Relaxed crystal structures

Cr3O2F4 (P21/c), relaxed in r2SCAN+U:
{"group": "P2_1/n", "cell": {"a": 4.628, "b": 4.7, "c": 9.238, "beta": 90.91}, "sites": [["Cr", "2a", 0, 0, 0], ["Cr", "4e", 0.0304, 0.0297, 0.3236], ["O", "4e", 0.2018, 0.8327, 0.1695], ["F", "4e", 0.7921, 0.2396, 0.1818], ["F", "4e", 0.307, 0.3235, 0.0044]]}

CrF2 (P21/c), relaxed in r2SCAN+U:
{"group": "P2_1/c", "cell": {"a": 5.738, "b": 6.043, "c": 5.707, "beta": 115.88}, "sites": [["Cr", "4e", 0.7435, 0.1234, 0.042], ["F", "4e", 0.9469, 0.1764, 0.8357], ["F", "4e", 0.5183, 0.0752, 0.221]]}

Cr2O2F3 (C2/c), relaxed in r2SCAN+U:
{"group": "C2/c", "cell": {"a": 12.078, "b": 4.615, "c": 5.295, "beta": 103.06}, "sites": [["Cr", "8f", 0.1526, 0.2399, 0.2869], ["O", "8f", 0.2041, 0.076, 0.6241], ["F", "4e", 0, 0.0943, 0.25], ["F", "8f", 0.1013, 0.4296, 0.958]]}

Cr5O6F6 (C2/m), relaxed in r2SCAN+U:
{"group": "C2/m", "cell": {"a": 8.58, "b": 6.362, "c": 6.893, "beta": 111.43}, "sites": [["Cr", "2a", 0, 0, 0], ["Cr", "4i", 0.3363, 0, 0.3306], ["Cr", "4i", 0.3392, 0, 0.8365], ["O", "4g", 0, 0.3022, 0], ["O", "4i", 0.2323, 0, 0.0326], ["O", "4i", 0.4333, 0, 0.63], ["F", "4i", 0.1012, 0, 0.2959], ["F", "8j", 0.1759, 0.2027, 0.6739]]}

Cr5O4F8 (Cm), relaxed in r2SCAN+U:
{"group": "Cm", "cell": {"a": 8.804, "b": 6.368, "c": 7.087, "beta": 112.22}, "sites": [["Cr", "2a", 0.008, 0, 0], ["Cr", "2a", 0.318, 0, 0.3389], ["Cr", "2a", 0.651, 0, 0.6801], ["Cr", "2a", 0.3348, 0, 0.8443], ["Cr", "2a", 0.6523, 0, 0.1695], ["O", "4b", 0.9942, 0.3033, 1.0064], ["O", "2a", 0.2292, 0, 0.0414], ["O", "2a", 0.4233, 0, 0.6355], ["F", "2a", 0.7614, 0, 0.9764], ["F", "2a", 0.556, 0, 0.3791], ["F", "2a", 0.0933, 0, 0.295], ["F", "2a", 0.8817, 0, 0.713], ["F", "4b", 0.1668, 0.2042, 0.6849], ["F", "4b", 0.8134, 0.2019, 0.3331]]}

KCrF3 (P3121), relaxed in PBE+U:
{"group": "P3_121", "cell": {"a": 6.047, "c": 7.388}, "sites": [["K", "3b", 0.6557, 0, "5/6"], ["Cr", "3a", 0.6866, 0, "1/3"], ["F", "3b", 0.1337, 0, "5/6"], ["F", "6c", 0.8805, 0.3986, 0.4926]]}
